Relaxed structures from a DFT study of CH3Cl adsorbed on Si-terminated ZrSi2(021) (axes c < a < b)

They can include metastable forms and reference structures, such as a clean host or a free molecule. Learned potentials proposed many of the starting structures, and made any amorphous part.

A slab (CClH3Si36Zr18), relaxed in rev-vdW-DF2 with the first 30 atoms held:
59
Lattice="9.9472 0 0 -3.7619 9.2084 0 0 0 25" pbc="T T F"
Si 2.498 0.55 6
Si 4.559 3.619 6
Si 6.621 6.689 6
Si 7.399 1.712 6.352
Si -0.487 4.781 6.352
Si 1.575 7.851 6.352
Zr 9.669 0.187 7.045
Zr 1.783 3.256 7.045
Zr 3.845 6.326 7.045
Zr 4.782 1.242 7.301
Zr 6.844 4.311 7.301
Zr -1.041 7.381 7.301
Si -0.833 2.787 7.994
Si 1.229 5.856 7.994
Si 3.291 8.926 7.994
Si 2.007 0.879 8.345
Si 4.068 3.949 8.345
Si 6.13 7.018 8.345
Si 5.917 2.707 9.291
Si -1.969 5.777 9.291
Si 0.093 8.846 9.291
Si 8.756 0.8 9.642
Si 0.871 3.869 9.642
Si 2.932 6.939 9.642
Zr 3.141 2.345 10.335
Zr 5.202 5.414 10.335
Zr -2.683 8.484 10.335
Zr 6.14 0.33 10.591
Zr 8.202 3.4 10.591
Zr 0.316 6.469 10.591
Si 0.517 1.886 11.275
Si 2.573 4.948 11.277
Si 4.634 8.024 11.301
Si 5.4 3.046 11.659
Si -2.489 6.125 11.654
Si -0.416 9.197 11.66
Si 7.233 1.81 12.596
Si -0.663 4.899 12.587
Si 1.422 7.967 12.599
Si 2.268 2.931 13.02
Si 4.304 6.005 12.999
Si -3.569 9.093 12.996
Zr 6.618 4.464 13.619
Zr -1.27 7.531 13.618
Zr 4.572 1.385 13.652
Zr -0.393 2.499 13.857
Zr 1.66 5.554 13.863
Zr 3.735 8.622 13.988
Si 6.004 7.108 14.424
Si 1.805 1 14.539
Si 3.881 4.089 14.54
Si 7.021 2.006 14.925
Si -0.866 5.033 14.925
Si 1.144 8.093 14.925
Cl 3.778 8.311 16.835
H 6.145 8.381 17.088
H 9.15 0.798 17.293
C 5.322 8.943 17.545
H 5.261 8.779 18.625

A slab (CClH3Si36Zr18), relaxed in rev-vdW-DF2 with the first 30 atoms held:
59
Lattice="9.9472 0 0 -3.7619 9.2084 0 0 0 25" pbc="T T F"
Si 2.498 0.55 6
Si 4.559 3.619 6
Si 6.621 6.689 6
Si 7.399 1.712 6.352
Si -0.487 4.781 6.352
Si 1.575 7.851 6.352
Zr 9.669 0.187 7.045
Zr 1.783 3.256 7.045
Zr 3.845 6.326 7.045
Zr 4.782 1.242 7.301
Zr 6.844 4.311 7.301
Zr -1.041 7.381 7.301
Si -0.833 2.787 7.994
Si 1.229 5.856 7.994
Si 3.291 8.926 7.994
Si 2.007 0.879 8.345
Si 4.068 3.949 8.345
Si 6.13 7.018 8.345
Si 5.917 2.707 9.291
Si -1.969 5.777 9.291
Si 0.093 8.846 9.291
Si 8.756 0.8 9.642
Si 0.871 3.869 9.642
Si 2.932 6.939 9.642
Zr 3.141 2.345 10.335
Zr 5.202 5.414 10.335
Zr -2.683 8.484 10.335
Zr 6.14 0.33 10.591
Zr 8.202 3.4 10.591
Zr 0.316 6.469 10.591
Si 0.516 1.886 11.277
Si 2.574 4.947 11.275
Si 4.633 8.023 11.301
Si 5.4 3.046 11.66
Si -2.488 6.127 11.654
Si -0.416 9.196 11.659
Si 7.234 1.81 12.599
Si -0.662 4.9 12.587
Si 1.421 7.968 12.596
Si 2.268 2.931 13.02
Si 4.304 6.004 12.996
Si -3.57 9.092 12.999
Zr 6.619 4.466 13.618
Zr -1.268 7.532 13.619
Zr 4.571 1.382 13.651
Zr -0.39 2.501 13.863
Zr 1.662 5.558 13.856
Zr 3.74 8.629 13.988
Si 6 7.101 14.423
Si 1.806 1 14.541
Si 3.88 4.089 14.539
Si 7.011 2.019 14.925
Si -0.863 5.037 14.925
Si 1.16 8.089 14.925
Cl 4.04 8.704 16.836
H 4.9 6.5 17.1
H 3.104 6.556 17.27
C 4.051 7.034 17.542
H 4.157 7.151 18.624

A slab (CClH3Si36Zr18), relaxed in rev-vdW-DF2 with the first 30 atoms held:
59
Lattice="9.9472 0 0 -3.7619 9.2084 0 0 0 25" pbc="T T F"
Si 2.498 0.55 6
Si 4.559 3.619 6
Si 6.621 6.689 6
Si 7.399 1.712 6.352
Si -0.487 4.781 6.352
Si 1.575 7.851 6.352
Zr 9.669 0.187 7.045
Zr 1.783 3.256 7.045
Zr 3.845 6.326 7.045
Zr 4.782 1.242 7.301
Zr 6.844 4.311 7.301
Zr -1.041 7.381 7.301
Si -0.833 2.787 7.994
Si 1.229 5.856 7.994
Si 3.291 8.926 7.994
Si 2.007 0.879 8.345
Si 4.068 3.949 8.345
Si 6.13 7.018 8.345
Si 5.917 2.707 9.291
Si -1.969 5.777 9.291
Si 0.093 8.846 9.291
Si 8.756 0.8 9.642
Si 0.871 3.869 9.642
Si 2.932 6.939 9.642
Zr 3.141 2.345 10.335
Zr 5.202 5.414 10.335
Zr -2.683 8.484 10.335
Zr 6.14 0.33 10.591
Zr 8.202 3.4 10.591
Zr 0.316 6.469 10.591
Si 0.517 1.886 11.277
Si 2.573 4.947 11.277
Si 4.633 8.024 11.303
Si 5.4 3.046 11.658
Si -2.486 6.124 11.651
Si -0.415 9.196 11.658
Si 7.233 1.808 12.598
Si -0.661 4.898 12.586
Si 1.424 7.968 12.598
Si 2.268 2.931 13.019
Si 4.304 6.004 12.997
Si -3.568 9.093 12.997
Zr 4.571 1.384 13.648
Zr 6.619 4.464 13.614
Zr -1.267 7.532 13.614
Zr -0.389 2.501 13.861
Zr 1.661 5.554 13.861
Zr 3.743 8.622 14.004
Si 6.011 7.098 14.422
Si 1.809 1.001 14.542
Si 3.881 4.086 14.542
Si 7.018 2.015 14.921
Si -0.865 5.036 14.922
Si 1.15 8.089 14.921
Cl 4.264 8.273 16.71
H 6.857 0.927 17.661
H 2.101 8.625 17.675
C 3.088 9.059 17.867
H 3.448 8.831 18.874

A slab (CClH3Si36Zr18), relaxed in rev-vdW-DF2 with the first 30 atoms held:
59
Lattice="9.9472 0 0 -3.7619 9.2084 0 0 0 25" pbc="T T F"
Si 2.498 0.55 6
Si 4.559 3.619 6
Si 6.621 6.689 6
Si 7.399 1.712 6.352
Si -0.487 4.781 6.352
Si 1.575 7.851 6.352
Zr 9.669 0.187 7.045
Zr 1.783 3.256 7.045
Zr 3.845 6.326 7.045
Zr 4.782 1.242 7.301
Zr 6.844 4.311 7.301
Zr -1.041 7.381 7.301
Si -0.833 2.787 7.994
Si 1.229 5.856 7.994
Si 3.291 8.926 7.994
Si 2.007 0.879 8.345
Si 4.068 3.949 8.345
Si 6.13 7.018 8.345
Si 5.917 2.707 9.291
Si -1.969 5.777 9.291
Si 0.093 8.846 9.291
Si 8.756 0.8 9.642
Si 0.871 3.869 9.642
Si 2.932 6.939 9.642
Zr 3.141 2.345 10.335
Zr 5.202 5.414 10.335
Zr -2.683 8.484 10.335
Zr 6.14 0.33 10.591
Zr 8.202 3.4 10.591
Zr 0.316 6.469 10.591
Si 0.514 1.883 11.281
Si 2.575 4.95 11.281
Si 4.638 8.021 11.28
Si 5.395 3.058 11.665
Si -2.49 6.126 11.664
Si -0.428 9.197 11.665
Si 7.224 1.83 12.596
Si -0.659 4.897 12.585
Si 1.4 7.968 12.597
Si 2.26 2.934 13.007
Si 4.32 6.004 13.002
Si -3.561 9.075 13.006
Zr 4.561 1.391 13.641
Zr 6.623 4.462 13.642
Zr -1.262 7.527 13.636
Zr -0.395 2.495 13.875
Zr 1.665 5.56 13.876
Zr 3.732 8.63 13.87
Si 1.815 1.006 14.533
Si 3.877 4.077 14.531
Si 5.938 7.141 14.526
Si 7.025 1.962 14.936
Si -0.857 5.03 14.935
Si 1.203 8.104 14.935
H -1.105 7.752 17.265
H -2.885 7.561 17.462
C -1.904 7.356 17.904
Cl -1.701 5.573 18.015
H -1.832 7.767 18.916

A slab (CClH3Si36Zr18), relaxed in rev-vdW-DF2 with the first 30 atoms held:
59
Lattice="9.9472 0 0 -3.7619 9.2084 0 0 0 25" pbc="T T F"
Si 2.498 0.55 6
Si 4.559 3.619 6
Si 6.621 6.689 6
Si 7.399 1.712 6.352
Si -0.487 4.781 6.352
Si 1.575 7.851 6.352
Zr 9.669 0.187 7.045
Zr 1.783 3.256 7.045
Zr 3.845 6.326 7.045
Zr 4.782 1.242 7.301
Zr 6.844 4.311 7.301
Zr -1.041 7.381 7.301
Si -0.833 2.787 7.994
Si 1.229 5.856 7.994
Si 3.291 8.926 7.994
Si 2.007 0.879 8.345
Si 4.068 3.949 8.345
Si 6.13 7.018 8.345
Si 5.917 2.707 9.291
Si -1.969 5.777 9.291
Si 0.093 8.846 9.291
Si 8.756 0.8 9.642
Si 0.871 3.869 9.642
Si 2.932 6.939 9.642
Zr 3.141 2.345 10.335
Zr 5.202 5.414 10.335
Zr -2.683 8.484 10.335
Zr 6.14 0.33 10.591
Zr 8.202 3.4 10.591
Zr 0.316 6.469 10.591
Si 0.517 1.886 11.277
Si 2.573 4.947 11.275
Si 4.634 8.023 11.301
Si 5.4 3.046 11.66
Si -2.488 6.127 11.654
Si -0.416 9.196 11.659
Si 7.234 1.81 12.599
Si -0.662 4.9 12.587
Si 1.421 7.968 12.597
Si 2.268 2.932 13.02
Si 4.304 6.004 12.996
Si -3.57 9.093 12.998
Zr 6.619 4.466 13.618
Zr -1.267 7.533 13.619
Zr 4.571 1.382 13.652
Zr -0.39 2.502 13.863
Zr 1.662 5.558 13.857
Zr 3.74 8.629 13.988
Si 6 7.101 14.422
Si 1.806 1 14.54
Si 3.881 4.09 14.539
Si 7.011 2.019 14.925
Si -0.863 5.037 14.925
Si 1.161 8.09 14.925
Cl 4.043 8.708 16.835
H 4.936 6.518 17.12
H 3.136 6.545 17.252
C 4.069 7.039 17.543
H 4.15 7.16 18.627
